Relaxed structures from a DFT study of atomic F adsorbed on Ir(211) precovered with 5.5 H per nm²

They can include metastable forms and reference structures, such as a clean host or a free molecule. Learned potentials proposed many of the starting structures, and made any amorphous part.

A slab (FH6Ir72), relaxed in rev-vdW-DF2 with the first 36 atoms held:
79
Lattice="10.5678 0 0 -2.1136 10.3543 0 0 0 22.5" pbc="T T F"
Ir 9.511 0.863 6
Ir 7.397 2.589 6
Ir 5.284 4.314 6
Ir 3.17 6.04 6
Ir 1.057 7.766 6
Ir -1.057 9.492 6
Ir 3.523 0 6.788
Ir 1.409 1.726 6.788
Ir -0.705 3.451 6.788
Ir 7.75 5.177 6.788
Ir 5.636 6.903 6.788
Ir 3.523 8.629 6.788
Ir 5.988 0.863 7.575
Ir 3.875 2.589 7.575
Ir 1.761 4.314 7.575
Ir -0.352 6.04 7.575
Ir 8.102 7.766 7.575
Ir 5.988 9.492 7.575
Ir 0 0 8.363
Ir 8.454 1.726 8.363
Ir 6.341 3.451 8.363
Ir 4.227 5.177 8.363
Ir 2.114 6.903 8.363
Ir 0 8.629 8.363
Ir 2.466 0.863 9.151
Ir 0.352 2.589 9.151
Ir 8.806 4.314 9.151
Ir 6.693 6.04 9.151
Ir 4.579 7.766 9.151
Ir 2.466 9.492 9.151
Ir 7.045 0 9.938
Ir 4.932 1.726 9.938
Ir 2.818 3.451 9.938
Ir 0.705 5.177 9.938
Ir -1.409 6.903 9.938
Ir 7.045 8.629 9.938
Ir 9.494 0.847 10.706
Ir 7.378 2.568 10.712
Ir 5.268 4.288 10.712
Ir 3.157 6.022 10.705
Ir 1.034 7.744 10.713
Ir -1.075 9.47 10.713
Ir 1.391 1.705 11.453
Ir 9.846 3.437 11.456
Ir 7.733 5.158 11.457
Ir 5.62 6.883 11.458
Ir 3.504 8.606 11.455
Ir 1.387 10.328 11.464
Ir 5.998 0.877 12.261
Ir 3.867 2.615 12.305
Ir 1.769 4.327 12.259
Ir -0.328 6.038 12.312
Ir 8.113 7.78 12.267
Ir 6.001 9.506 12.267
Ir 0.005 0.019 13.123
Ir 8.464 1.736 13.122
Ir 6.362 3.469 13.126
Ir 4.231 5.189 13.115
Ir 2.129 6.91 13.119
Ir 0.023 8.67 13.155
Ir 2.456 0.874 13.77
Ir 0.321 2.554 13.757
Ir 8.791 4.294 13.764
Ir 6.667 6.02 13.764
Ir 4.564 7.747 13.765
Ir 2.473 9.475 13.768
Ir 4.9 1.653 14.546
Ir 6.974 8.561 14.542
Ir 4.882 10.294 14.541
Ir 2.801 3.397 14.556
Ir 0.649 5.123 14.557
Ir 9.082 6.846 14.573
H -0.333 8.242 14.813
H 6.262 1.18 15.622
H 4.197 2.9 15.595
H 6.23 9.788 15.626
H -0.276 6.186 15.688
H 8.193 7.924 15.705
F 1.866 4.43 16.17

A slab (FH6Ir72), relaxed in rev-vdW-DF2 with the first 36 atoms held:
79
Lattice="10.5678 0 0 -2.1136 10.3543 0 0 0 22.5" pbc="T T F"
Ir 9.511 0.863 6
Ir 7.397 2.589 6
Ir 5.284 4.314 6
Ir 3.17 6.04 6
Ir 1.057 7.766 6
Ir -1.057 9.492 6
Ir 3.523 0 6.788
Ir 1.409 1.726 6.788
Ir -0.705 3.451 6.788
Ir 7.75 5.177 6.788
Ir 5.636 6.903 6.788
Ir 3.523 8.629 6.788
Ir 5.988 0.863 7.575
Ir 3.875 2.589 7.575
Ir 1.761 4.314 7.575
Ir -0.352 6.04 7.575
Ir 8.102 7.766 7.575
Ir 5.988 9.492 7.575
Ir 0 0 8.363
Ir 8.454 1.726 8.363
Ir 6.341 3.451 8.363
Ir 4.227 5.177 8.363
Ir 2.114 6.903 8.363
Ir 0 8.629 8.363
Ir 2.466 0.863 9.151
Ir 0.352 2.589 9.151
Ir 8.806 4.314 9.151
Ir 6.693 6.04 9.151
Ir 4.579 7.766 9.151
Ir 2.466 9.492 9.151
Ir 7.045 0 9.938
Ir 4.932 1.726 9.938
Ir 2.818 3.451 9.938
Ir 0.705 5.177 9.938
Ir -1.409 6.903 9.938
Ir 7.045 8.629 9.938
Ir 9.495 0.843 10.712
Ir 7.383 2.571 10.715
Ir 5.267 4.295 10.712
Ir 3.155 6.023 10.711
Ir 1.041 7.747 10.713
Ir -1.071 9.473 10.711
Ir 1.396 1.705 11.454
Ir 9.845 3.427 11.459
Ir 7.729 5.154 11.459
Ir 5.618 6.886 11.454
Ir 3.493 8.615 11.489
Ir 1.402 10.323 11.489
Ir 5.983 0.856 12.279
Ir 3.886 2.601 12.268
Ir 1.771 4.327 12.27
Ir -0.344 6.05 12.27
Ir 8.113 7.778 12.27
Ir 5.998 9.505 12.268
Ir 0.009 0.017 13.124
Ir 8.46 1.737 13.121
Ir 6.35 3.46 13.121
Ir 4.242 5.19 13.124
Ir 2.124 6.897 13.093
Ir -0.008 8.638 13.093
Ir 2.44 0.864 13.771
Ir 0.337 2.567 13.768
Ir 8.789 4.293 13.767
Ir 6.675 6.021 13.768
Ir 4.585 7.741 13.771
Ir 2.448 9.47 13.831
Ir 2.762 3.393 14.549
Ir 0.646 5.112 14.545
Ir 9.107 6.833 14.545
Ir 6.999 8.562 14.549
Ir 4.887 1.695 14.55
Ir 4.911 10.305 14.55
H 6.244 1.176 15.618
H 4.142 2.928 15.62
H 2.01 4.629 15.618
H -0.092 6.359 15.616
H 8.361 8.072 15.618
H 6.267 9.821 15.621
F 2.073 9.01 15.711

A slab (FH6Ir72), relaxed in rev-vdW-DF2 with the first 36 atoms held:
79
Lattice="10.5678 0 0 -2.1136 10.3543 0 0 0 22.5" pbc="T T F"
Ir 9.511 0.863 6
Ir 7.397 2.589 6
Ir 5.284 4.314 6
Ir 3.17 6.04 6
Ir 1.057 7.766 6
Ir -1.057 9.492 6
Ir 3.523 0 6.788
Ir 1.409 1.726 6.788
Ir -0.705 3.451 6.788
Ir 7.75 5.177 6.788
Ir 5.636 6.903 6.788
Ir 3.523 8.629 6.788
Ir 5.988 0.863 7.575
Ir 3.875 2.589 7.575
Ir 1.761 4.314 7.575
Ir -0.352 6.04 7.575
Ir 8.102 7.766 7.575
Ir 5.988 9.492 7.575
Ir 0 0 8.363
Ir 8.454 1.726 8.363
Ir 6.341 3.451 8.363
Ir 4.227 5.177 8.363
Ir 2.114 6.903 8.363
Ir 0 8.629 8.363
Ir 2.466 0.863 9.151
Ir 0.352 2.589 9.151
Ir 8.806 4.314 9.151
Ir 6.693 6.04 9.151
Ir 4.579 7.766 9.151
Ir 2.466 9.492 9.151
Ir 7.045 0 9.938
Ir 4.932 1.726 9.938
Ir 2.818 3.451 9.938
Ir 0.705 5.177 9.938
Ir -1.409 6.903 9.938
Ir 7.045 8.629 9.938
Ir 9.495 0.845 10.709
Ir 7.375 2.568 10.71
Ir 5.267 4.291 10.713
Ir 3.154 6.019 10.713
Ir 1.041 7.745 10.711
Ir -1.073 9.465 10.716
Ir 1.386 1.698 11.465
Ir 9.845 3.427 11.457
Ir 7.734 5.161 11.456
Ir 5.62 6.88 11.457
Ir 3.509 8.608 11.457
Ir 1.393 10.335 11.454
Ir 6.017 0.86 12.308
Ir 3.885 2.601 12.264
Ir 1.771 4.325 12.27
Ir -0.34 6.057 12.261
Ir 8.092 7.787 12.316
Ir 5.996 9.501 12.263
Ir 8.458 1.744 13.118
Ir 6.353 3.467 13.126
Ir 4.237 5.188 13.126
Ir 2.118 6.916 13.125
Ir 0.029 8.64 13.129
Ir 0.018 0.027 13.154
Ir 2.465 0.851 13.77
Ir 0.342 2.591 13.77
Ir 8.79 4.29 13.767
Ir 6.676 6.01 13.766
Ir 4.552 7.729 13.756
Ir 2.456 9.475 13.768
Ir 4.867 1.676 14.546
Ir 2.771 3.389 14.547
Ir 0.65 5.117 14.543
Ir 9.122 6.803 14.549
Ir 7.006 8.55 14.573
Ir 4.869 10.316 14.562
H 8.156 9.994 14.799
H 6.225 1.235 15.601
H 4.134 2.914 15.626
H 2.016 4.629 15.61
H -0.098 6.34 15.64
H 8.288 7.903 15.67
F 5.92 9.514 16.206

A slab (FH6Ir72), relaxed in rev-vdW-DF2 with the first 36 atoms held:
79
Lattice="10.5678 0 0 -2.1136 10.3543 0 0 0 22.5" pbc="T T F"
Ir 9.511 0.863 6
Ir 7.397 2.589 6
Ir 5.284 4.314 6
Ir 3.17 6.04 6
Ir 1.057 7.766 6
Ir -1.057 9.492 6
Ir 3.523 0 6.788
Ir 1.409 1.726 6.788
Ir -0.705 3.451 6.788
Ir 7.75 5.177 6.788
Ir 5.636 6.903 6.788
Ir 3.523 8.629 6.788
Ir 5.988 0.863 7.575
Ir 3.875 2.589 7.575
Ir 1.761 4.314 7.575
Ir -0.352 6.04 7.575
Ir 8.102 7.766 7.575
Ir 5.988 9.492 7.575
Ir 0 0 8.363
Ir 8.454 1.726 8.363
Ir 6.341 3.451 8.363
Ir 4.227 5.177 8.363
Ir 2.114 6.903 8.363
Ir 0 8.629 8.363
Ir 2.466 0.863 9.151
Ir 0.352 2.589 9.151
Ir 8.806 4.314 9.151
Ir 6.693 6.04 9.151
Ir 4.579 7.766 9.151
Ir 2.466 9.492 9.151
Ir 7.045 0 9.938
Ir 4.932 1.726 9.938
Ir 2.818 3.451 9.938
Ir 0.705 5.177 9.938
Ir -1.409 6.903 9.938
Ir 7.045 8.629 9.938
Ir 9.495 0.846 10.715
Ir 7.382 2.569 10.716
Ir 5.269 4.289 10.712
Ir 3.157 6.023 10.71
Ir 1.035 7.747 10.713
Ir -1.073 9.47 10.712
Ir 1.392 1.706 11.456
Ir 9.849 3.435 11.453
Ir 7.736 5.157 11.455
Ir 5.614 6.886 11.462
Ir 3.505 8.606 11.469
Ir 1.398 10.333 11.459
Ir 6 0.876 12.263
Ir 3.866 2.612 12.306
Ir 1.767 4.322 12.262
Ir -0.328 6.034 12.307
Ir 8.113 7.78 12.263
Ir 5.997 9.503 12.27
Ir 0.012 0.01 13.127
Ir 8.459 1.734 13.148
Ir 6.363 3.469 13.129
Ir 4.235 5.184 13.116
Ir 2.114 6.902 13.107
Ir 0.008 8.653 13.125
Ir 2.455 0.852 13.769
Ir 0.321 2.55 13.758
Ir 8.794 4.296 13.766
Ir 6.673 6.026 13.769
Ir 4.577 7.713 13.791
Ir 2.417 9.472 13.789
Ir 4.896 1.672 14.547
Ir 9.091 6.848 14.544
Ir 7.017 8.566 14.545
Ir 2.794 3.391 14.556
Ir 0.642 5.138 14.562
Ir 4.908 10.328 14.554
H 3.74 8.889 15.033
H 6.293 1.237 15.605
H 4.202 2.916 15.596
H -0.124 6.4 15.603
H 8.373 8.096 15.626
H 6.295 9.851 15.59
F 1.854 4.432 16.168

A slab (FH6Ir72), relaxed in rev-vdW-DF2 with the first 36 atoms held:
79
Lattice="10.5678 0 0 -2.1136 10.3543 0 0 0 22.5" pbc="T T F"
Ir 9.511 0.863 6
Ir 7.397 2.589 6
Ir 5.284 4.314 6
Ir 3.17 6.04 6
Ir 1.057 7.766 6
Ir -1.057 9.492 6
Ir 3.523 0 6.788
Ir 1.409 1.726 6.788
Ir -0.705 3.451 6.788
Ir 7.75 5.177 6.788
Ir 5.636 6.903 6.788
Ir 3.523 8.629 6.788
Ir 5.988 0.863 7.575
Ir 3.875 2.589 7.575
Ir 1.761 4.314 7.575
Ir -0.352 6.04 7.575
Ir 8.102 7.766 7.575
Ir 5.988 9.492 7.575
Ir 0 0 8.363
Ir 8.454 1.726 8.363
Ir 6.341 3.451 8.363
Ir 4.227 5.177 8.363
Ir 2.114 6.903 8.363
Ir 0 8.629 8.363
Ir 2.466 0.863 9.151
Ir 0.352 2.589 9.151
Ir 8.806 4.314 9.151
Ir 6.693 6.04 9.151
Ir 4.579 7.766 9.151
Ir 2.466 9.492 9.151
Ir 7.045 0 9.938
Ir 4.932 1.726 9.938
Ir 2.818 3.451 9.938
Ir 0.705 5.177 9.938
Ir -1.409 6.903 9.938
Ir 7.045 8.629 9.938
Ir 9.49 0.841 10.707
Ir 7.38 2.568 10.714
Ir 5.267 4.294 10.716
Ir 3.157 6.025 10.709
Ir 1.039 7.745 10.719
Ir -1.078 9.463 10.714
Ir 1.39 1.699 11.459
Ir 9.85 3.432 11.454
Ir 7.73 5.147 11.468
Ir 5.621 6.881 11.455
Ir 3.506 8.613 11.457
Ir 1.384 10.328 11.465
Ir 5.989 0.874 12.27
Ir 3.88 2.602 12.274
Ir 1.781 4.328 12.264
Ir -0.342 6.044 12.27
Ir 8.101 7.782 12.295
Ir 6.009 9.498 12.291
Ir 10.563 0.013 13.113
Ir 8.469 1.728 13.129
Ir 6.364 3.494 13.15
Ir 4.231 5.2 13.125
Ir 2.142 6.914 13.124
Ir 0.019 8.657 13.167
Ir 2.451 0.859 13.77
Ir 0.334 2.566 13.768
Ir 8.815 4.28 13.769
Ir 6.693 6.06 13.781
Ir 4.583 7.76 13.774
Ir 2.454 9.477 13.769
Ir 2.748 3.388 14.547
Ir 0.669 5.09 14.544
Ir 9.131 6.804 14.53
Ir 4.849 10.297 14.514
Ir 4.874 1.67 14.576
Ir 7 8.587 14.562
H 6.015 3.078 14.809
H -0.427 8.278 14.836
H 2.008 4.608 15.646
H 6.104 1.024 15.694
H 3.977 2.759 15.698
H -0.166 6.194 15.67
F 7.298 8.99 16.42
